Relaxed surfaces of In2Se3 (P61)

Miller indices refer to the conventional cell with roughly a = 7.1 Å, c = 19.3 Å. A slab's termination, or an adsorbate's site, needn't be the most stable one. Unless it was free, the lattice is the bulk crystal's, which may come from another functional.

A (11-20) slab (36 In and 54 Se atoms), relaxed in r2SCAN+rVV10 with the first 30 atoms held:
90
Lattice="12.2721 0 0 0 19.0217 0 0 0 23.6206" pbc="T T F"
Se 10.121 12.312 10.713
Se 2.141 6.384 10.901
Se 5.985 0.298 11.076
In 2.1 8.997 11.115
In 10.332 9.5 11.051
Se 2.245 12.979 11.161
In 6.018 15.338 11.225
In 1.847 15.841 11.213
In 10.29 2.656 11.32
Se 5.812 12.724 11.296
In 6.229 3.16 11.395
Se 6.628 5.971 11.382
Se 10.178 6.639 11.423
Se 10.455 0.043 11.462
Se 1.659 18.652 11.565
Se 4.477 9.141 12.056
Se 7.953 9.554 12.158
In 12.179 12.671 12.225
Se 11.78 15.482 12.238
Se 8.23 16.149 12.198
Se 0.324 3.213 12.324
In 8.118 12.167 12.301
In 0.118 5.827 12.396
In 4.289 6.33 12.408
Se 3.891 3.468 12.46
Se 0.151 9.809 12.544
In 4.036 18.508 12.505
In 8.076 19.011 12.569
Se 3.995 15.894 12.719
Se 8.287 2.801 12.908
Se 8.055 13.61 6.923
Se 0.224 5.521 7.216
Se 4.088 12.084 7.157
Se 4.369 7.03 7.309
Se 12.103 12.67 7.255
Se 7.964 18.588 7.331
Se 12.083 0.473 7.441
Se 8.297 6.339 7.369
Se 3.949 18.86 7.379
In 7.838 16.047 7.71
In 0.072 3.103 8.027
In 8.381 8.78 7.982
In 4.393 9.511 7.957
In 4.233 2.15 8.179
In 11.89 14.938 8.188
Se 10.829 9.052 8.506
In 6.126 13.074 8.524
Se 1.843 9.57 8.638
Se 1.877 16.08 8.612
Se 6.421 3.306 8.694
In 1.92 12.21 8.674
In 6.085 5.961 8.831
In 10.604 6.145 8.824
Se 5.421 15.701 8.776
Se 9.891 3.365 8.94
In 10.001 18.685 8.856
In 1.89 18.914 8.951
Se 6.663 10.191 9.057
Se 9.984 16.056 9.342
Se 2.19 2.786 9.531
Se 3.946 12.297 14.09
Se 8.424 6.545 14.279
Se 11.745 0.68 14.564
In 4.246 9.403 14.669
Se 8.518 12.875 14.681
Se 0.715 6.19 14.845
In 8.408 9.174 14.765
In 0.051 15.472 14.79
In 7.805 15.656 14.797
In 4.216 2.7 14.947
Se 11.987 12.817 14.926
Se 4.293 0.059 14.983
Se 4.259 6.569 15.008
In 0.01 3.563 15.097
Se 7.579 18.562 15.115
In 6.518 5.427 15.432
In 1.903 11.661 15.442
In 6.064 12.614 15.594
In 10.027 18.291 15.638
In 1.743 0 15.664
In 10.57 6.536 15.91
Se 2.188 9.349 16.241
Se 6.325 9.984 16.179
Se 10.444 9.078 16.289
Se 10.111 15.85 16.252
Se 1.767 16.541 16.312
Se 6.305 3.159 16.365
Se 5.912 15.032 16.405
Se 2.048 2.574 16.464
Se 10.353 4.099 16.698

A (21-30) slab (60 In and 90 Se atoms), relaxed in r2SCAN+rVV10 with the first 60 atoms held:
150
Lattice="18.746 0 0 0 19.0217 0 0 0 27.3712" pbc="T T F"
In 11.49 13.195 11.34
Se 17.34 13.051 11.433
Se 18.157 6.298 11.502
Se 11.429 9.213 11.479
In 17.729 15.862 11.521
Se 3.09 12.638 11.808
Se 15.612 2.872 11.931
Se 15.891 9.468 11.945
Se 2.939 6.043 12.044
In 3.09 10.025 12.026
In 15.702 6.854 12.053
In 3.321 3.181 12.17
In 15.693 0.01 12.325
Se 7.341 6.71 12.434
Se 0.578 9.88 12.501
Se 3.439 0.369 12.551
Se 15.422 16.221 12.618
In 7.07 9.521 12.727
In 0.696 12.692 12.882
In 0.927 0.514 13.025
Se 1.078 15.553 13.008
In 7.061 16.365 12.999
Se 7.151 12.383 13.121
Se 6.872 18.979 13.107
Se 0.927 3.127 13.244
In 5.034 6.351 13.531
Se 4.606 15.808 13.549
Se 5.423 3.54 13.619
Se 11.334 18.724 13.573
In 11.273 3.684 13.712
In 4.795 13.195 13.659
Se 11.462 6.298 13.822
Se 4.734 9.213 13.798
Se 10.645 13.051 13.752
In 11.034 15.862 13.84
Se 15.141 12.638 14.128
Se 8.917 2.872 14.25
Se 9.196 9.468 14.264
In 15.141 10.025 14.346
Se 14.99 6.043 14.363
In 9.007 6.854 14.373
In 15.372 3.181 14.489
In 8.998 0.01 14.644
Se 0.646 6.71 14.754
Se 12.629 9.88 14.82
Se 15.49 0.369 14.87
Se 8.727 16.221 14.937
In 0.375 9.521 15.046
In 12.747 12.692 15.201
In 12.978 0.514 15.345
Se 13.129 15.553 15.328
In 0.366 16.365 15.318
Se 0.456 12.383 15.44
Se 0.177 18.979 15.427
Se 12.978 3.127 15.563
Se 17.474 3.54 15.938
In 17.085 6.351 15.85
Se 16.657 15.808 15.869
Se 4.639 18.724 15.892
In 4.578 3.684 16.032
Se 16.438 12.7 7.206
Se 1.858 6.933 7.745
In 16.049 10.255 7.656
Se 13.509 10.334 7.839
Se 1.511 11.915 7.866
Se 1.892 0.181 8.024
Se 13.74 15.473 8.136
In 1.298 9.459 8.542
Se 5.695 13.478 8.548
Se 5.981 6.32 8.582
In 14.141 13.049 8.566
Se 18.293 3.428 8.768
Se 17.511 8.619 8.819
Se 17.957 15.697 8.815
In 1.446 16.895 8.762
Se 5.963 18.549 8.886
In 18.566 5.908 8.95
In 18.358 13.071 9.058
Se 10.029 5.631 9.216
Se 10.007 0.602 9.445
Se 9.848 12.66 9.369
In 5.627 15.899 9.39
Se 3.615 2.952 9.586
In 5.924 4.055 9.562
Se 3.738 9.454 9.61
In 3.74 6.832 9.693
In 10.036 3.139 9.918
In 3.626 0.091 9.953
Se 14.035 6.811 10.06
Se 7.162 9.971 10.125
In 9.662 10.226 10.086
In 13.728 9.564 10.405
Se 3.232 16.194 10.416
Se 13.946 0.046 10.455
In 7.274 12.894 10.483
In 13.821 16.544 10.512
In 7.763 0.421 10.619
Se 7.88 15.646 10.724
Se 13.888 12.331 11.022
Se 7.61 3.046 11.094
In 11.725 6.016 11.093
Se 11.377 15.813 11.246
Se 18.085 18.714 11.211
In 17.981 3.615 11.321
Se 12.237 3.352 11.384
Se 3.831 12.862 15.987
Se 4.691 6.303 16.125
In 16.833 13.126 16.05
Se 16.729 9.203 16.16
Se 2.18 2.82 16.349
Se 8.458 12.556 16.277
In 4.343 15.527 16.278
Se 8.188 6.135 16.648
In 8.305 9.931 16.752
In 8.794 3.384 16.888
In 2.246 7.033 16.859
Se 2.122 9.557 16.916
In 2.34 0.054 16.966
Se 12.836 6.683 16.956
Se 8.906 0.46 17.246
In 6.406 0.715 17.285
Se 2.033 16.322 17.311
In 12.442 9.602 17.418
In 6.032 12.65 17.453
In 12.328 16.343 17.678
Se 12.453 12.463 17.785
In 10.144 13.566 17.809
Se 12.33 18.965 17.761
Se 6.061 10.113 17.926
Se 6.22 3.15 18.002
In 10.441 6.389 17.981
Se 6.039 15.142 18.155
In 16.456 3.56 18.314
In 16.248 15.419 18.421
Se 10.105 9.038 18.486
Se 16.857 6.186 18.556
In 14.622 7.384 18.609
Se 16.52 12.939 18.603
Se 17.303 18.13 18.552
In 1.927 3.538 18.805
Se 10.373 3.967 18.823
Se 10.087 15.831 18.789
In 14.77 18.969 18.83
Se 2.328 5.962 19.235
Se 14.176 9.692 19.347
Se 2.559 0.823 19.532
Se 14.557 2.404 19.505
Se 14.21 16.444 19.627
In 0.019 0.744 19.715
Se 18.376 3.189 20.166

A (21-30) slab (60 In and 90 Se atoms), relaxed in r2SCAN+rVV10 with the first 54 atoms held:
150
Lattice="18.746 0 0 0 19.0217 0 0 0 26.1193" pbc="T T F"
Se 17.34 13.051 10.807
In 17.729 15.862 10.895
Se 3.09 12.638 11.183
Se 15.612 2.872 11.305
Se 15.891 9.468 11.319
Se 2.939 6.043 11.418
In 15.702 6.854 11.427
In 3.09 10.025 11.401
In 3.321 3.181 11.544
In 15.693 0.01 11.699
Se 7.341 6.71 11.808
Se 3.439 0.369 11.925
Se 0.578 9.88 11.875
Se 15.422 16.221 11.992
In 7.07 9.521 12.101
In 0.696 12.692 12.256
In 0.927 0.514 12.4
Se 1.078 15.553 12.382
In 7.061 16.365 12.373
Se 7.151 12.383 12.495
Se 6.872 18.979 12.481
Se 0.927 3.127 12.618
In 5.034 6.351 12.905
Se 4.606 15.808 12.924
Se 11.334 18.724 12.947
Se 5.423 3.54 12.993
In 4.795 13.195 13.033
In 11.273 3.684 13.087
Se 10.645 13.051 13.126
Se 11.462 6.298 13.196
Se 4.734 9.213 13.172
In 11.034 15.862 13.214
Se 15.141 12.638 13.502
Se 8.917 2.872 13.625
Se 9.196 9.468 13.638
Se 14.99 6.043 13.737
In 9.007 6.854 13.747
In 15.141 10.025 13.72
In 15.372 3.181 13.864
In 8.998 0.01 14.018
Se 0.646 6.71 14.128
Se 15.49 0.369 14.244
Se 12.629 9.88 14.194
Se 8.727 16.221 14.311
In 0.375 9.521 14.42
In 12.747 12.692 14.575
In 12.978 0.514 14.719
Se 13.129 15.553 14.702
In 0.366 16.365 14.692
Se 0.456 12.383 14.814
Se 0.177 18.979 14.801
Se 12.978 3.127 14.937
In 17.085 6.351 15.224
Se 17.474 3.54 15.312
Se 12.514 17.571 6.489
Se 11.201 2.381 6.872
Se 1.027 11.764 6.872
Se 1.829 6.795 7.096
Se 1.844 0.199 7.443
Se 13.429 15.587 7.436
In 10.255 15.988 7.681
In 1.009 9.278 7.817
Se 17.304 8.562 7.921
Se 5.654 13.412 7.901
Se 18.156 3.652 8.135
In 1.411 16.886 8.097
Se 6.006 6.393 8.202
Se 17.959 15.579 8.173
Se 5.971 18.482 8.222
In 11.848 0.41 8.316
In 18.277 6.2 8.316
In 18.587 13.024 8.593
In 5.612 15.822 8.737
In 10.224 3.719 8.78
Se 9.853 6.252 8.769
Se 3.468 9.502 8.923
Se 9.775 12.556 8.874
Se 3.721 2.893 8.976
In 5.985 4.071 9.02
In 3.61 6.864 9.013
In 3.635 0.054 9.325
Se 13.987 6.942 9.422
Se 13.67 12.063 9.359
Se 14.207 0.007 9.501
Se 7.055 9.895 9.499
In 9.581 10.089 9.473
Se 3.213 16.192 9.748
Se 10.015 18.292 9.715
In 7.227 12.78 9.845
In 13.951 16.477 9.825
In 7.728 0.324 9.983
In 13.639 9.585 10.006
Se 7.994 2.928 10.061
Se 7.818 15.512 10.13
In 11.684 6.242 10.531
Se 18.061 18.689 10.561
Se 12.109 3.477 10.653
In 17.985 3.698 10.667
In 11.695 12.969 10.708
Se 11.609 15.589 10.657
Se 18.176 6.296 11.012
Se 11.277 9.14 11.032
Se 16.637 15.807 15.107
Se 4.791 18.651 15.088
In 4.373 3.459 15.411
Se 4.459 6.078 15.462
Se 3.959 12.988 15.466
In 16.829 13.209 15.452
Se 16.753 9.178 15.558
In 4.384 15.753 15.589
Se 8.25 6.001 15.99
In 2.429 0.074 16.113
In 8.339 9.835 16.137
Se 8.074 12.438 16.059
In 8.841 3.269 16.275
In 2.116 6.966 16.294
Se 12.855 6.681 16.371
Se 6.053 8.781 16.404
Se 9.013 0.384 16.62
In 6.487 0.578 16.646
Se 1.861 9.517 16.619
Se 2.081 16.453 16.697
Se 2.398 2.552 16.761
In 12.433 9.565 16.795
Se 12.347 12.404 17.143
In 10.083 13.582 17.1
In 12.458 16.375 17.106
Se 6.293 3.045 17.246
Se 12.6 19.013 17.197
In 5.844 13.23 17.339
In 10.456 6.312 17.383
Se 6.215 15.763 17.35
In 16.227 3.513 17.526
In 4.22 9.92 17.803
In 16.537 15.711 17.803
Se 16.855 6.068 17.946
Se 10.097 8.971 17.897
Se 10.062 15.904 17.918
In 14.657 7.375 18.023
Se 16.658 13.163 17.984
Se 10.414 3.901 18.219
Se 17.51 18.073 18.198
In 15.059 18.789 18.302
In 5.813 6.477 18.438
Se 2.639 6.077 18.683
Se 14.224 9.709 18.677
Se 14.239 16.306 19.023
Se 15.041 2.253 19.247
Se 4.867 11.891 19.247
Se 3.554 8.06 19.63

A (11-20) slab (60 In and 90 Se atoms), relaxed in r2SCAN+rVV10 with the first 60 atoms held:
150
Lattice="12.2721 0 0 0 19.0217 0 0 0 30.7059" pbc="T T F"
Se 4.477 9.141 12.056
Se 7.953 9.554 12.158
In 12.179 12.671 12.225
Se 11.78 15.482 12.238
Se 8.23 16.149 12.198
Se 0.324 3.213 12.324
In 8.118 12.167 12.301
In 0.118 5.827 12.396
In 4.289 6.33 12.408
Se 3.891 3.468 12.46
Se 0.151 9.809 12.544
In 4.036 18.508 12.505
In 8.076 19.011 12.569
Se 3.995 15.894 12.719
Se 8.287 2.801 12.908
Se 3.985 12.312 14.255
Se 8.277 6.384 14.444
Se 12.121 0.298 14.619
In 4.196 9.5 14.594
In 8.236 8.997 14.658
Se 8.381 12.979 14.703
Se 11.948 12.724 14.839
In 12.154 15.338 14.767
In 7.983 15.841 14.756
In 4.154 2.656 14.862
In 0.093 3.16 14.938
Se 0.492 5.971 14.925
Se 4.319 0.043 15.005
Se 4.042 6.639 14.965
Se 7.795 18.652 15.107
Se 10.613 9.141 15.599
Se 1.817 9.554 15.701
Se 2.094 16.149 15.741
In 1.982 12.167 15.844
In 6.043 12.671 15.768
Se 5.644 15.482 15.781
Se 6.46 3.213 15.867
In 6.254 5.827 15.939
Se 10.027 3.468 16.003
In 10.425 6.33 15.95
In 10.172 18.508 16.048
Se 6.287 9.809 16.087
In 1.94 19.011 16.112
Se 10.131 15.894 16.262
Se 2.151 2.801 16.451
Se 10.121 12.312 17.798
Se 2.141 6.384 17.987
In 10.332 9.5 18.137
Se 5.985 0.298 18.162
In 2.1 8.997 18.201
Se 2.245 12.979 18.246
In 6.018 15.338 18.31
In 1.847 15.841 18.298
In 10.29 2.656 18.405
Se 5.812 12.724 18.381
Se 10.455 0.043 18.548
In 6.229 3.16 18.481
Se 6.628 5.971 18.468
Se 10.178 6.639 18.508
Se 1.659 18.652 18.65
Se 7.966 13.745 6.67
Se 0.243 5.438 7.025
Se 4.066 12.071 7.042
Se 7.936 18.664 7.139
Se 8.312 6.31 7.231
Se 4.358 7.045 7.155
Se 12.023 12.63 7.179
Se 3.932 18.885 7.179
Se 12.116 0.465 7.298
In 7.791 16.139 7.576
In 8.383 8.733 7.91
In 4.424 9.508 7.894
In 0.121 3.064 7.969
In 4.201 2.126 8.12
In 11.806 14.891 8.136
In 6.098 13.191 8.321
Se 10.838 9.021 8.417
In 1.881 12.173 8.532
Se 1.835 15.99 8.521
Se 6.422 3.255 8.593
In 6.06 5.901 8.628
In 10.656 6.112 8.637
Se 1.882 9.537 8.615
In 9.976 18.742 8.643
Se 5.413 15.803 8.737
In 1.908 18.769 8.775
Se 9.959 3.357 8.93
Se 6.703 10.221 8.927
Se 9.924 16.111 9.223
Se 2.206 2.791 9.501
Se 10.129 12.265 10.658
Se 2.139 6.376 10.851
Se 5.977 0.321 11.02
In 10.372 9.444 10.99
Se 5.921 12.779 11.023
Se 2.211 12.963 10.994
In 2.086 8.988 11.115
Se 10.38 0.032 11.236
Se 6.571 5.974 11.18
Se 10.234 6.588 11.222
In 6.003 15.374 11.195
In 1.866 15.802 11.152
In 10.29 2.632 11.335
In 6.253 3.181 11.314
Se 1.693 18.589 11.378
Se 4.443 9.078 19.328
In 8.118 12.143 19.371
In 12.155 12.692 19.392
In 0.134 5.863 19.511
Se 8.028 9.543 19.47
Se 11.837 15.485 19.526
Se 8.174 16.098 19.484
In 4.27 6.291 19.553
In 4.05 18.499 19.591
Se 0.215 3.268 19.683
Se 3.925 3.452 19.712
Se 0.159 9.832 19.686
In 8.037 18.954 19.716
Se 3.997 15.887 19.855
Se 8.279 2.754 20.048
Se 3.93 12.302 21.205
Se 8.484 6.6 21.483
Se 11.705 0.71 21.779
Se 8.449 12.868 21.776
In 4.228 9.258 21.931
Se 0.723 6.292 21.969
Se 4.254 0.026 22.091
In 8.432 9.231 22.063
Se 11.987 12.766 22.113
In 0.076 15.412 22.077
In 7.752 15.623 22.069
In 4.255 2.662 22.174
Se 4.301 6.479 22.185
Se 7.57 18.532 22.289
In 0.038 3.68 22.385
In 6.602 5.38 22.57
In 1.935 11.637 22.586
In 6.015 12.575 22.737
In 10.025 18.243 22.796
In 1.712 19.018 22.812
In 10.617 6.628 23.13
Se 6.293 9.976 23.408
Se 6.385 3.119 23.527
Se 2.204 9.374 23.527
Se 10.096 15.821 23.475
Se 10.472 9.153 23.567
Se 1.778 16.556 23.551
Se 2.07 2.56 23.664
Se 5.893 14.949 23.681
Se 10.442 4.235 24.036
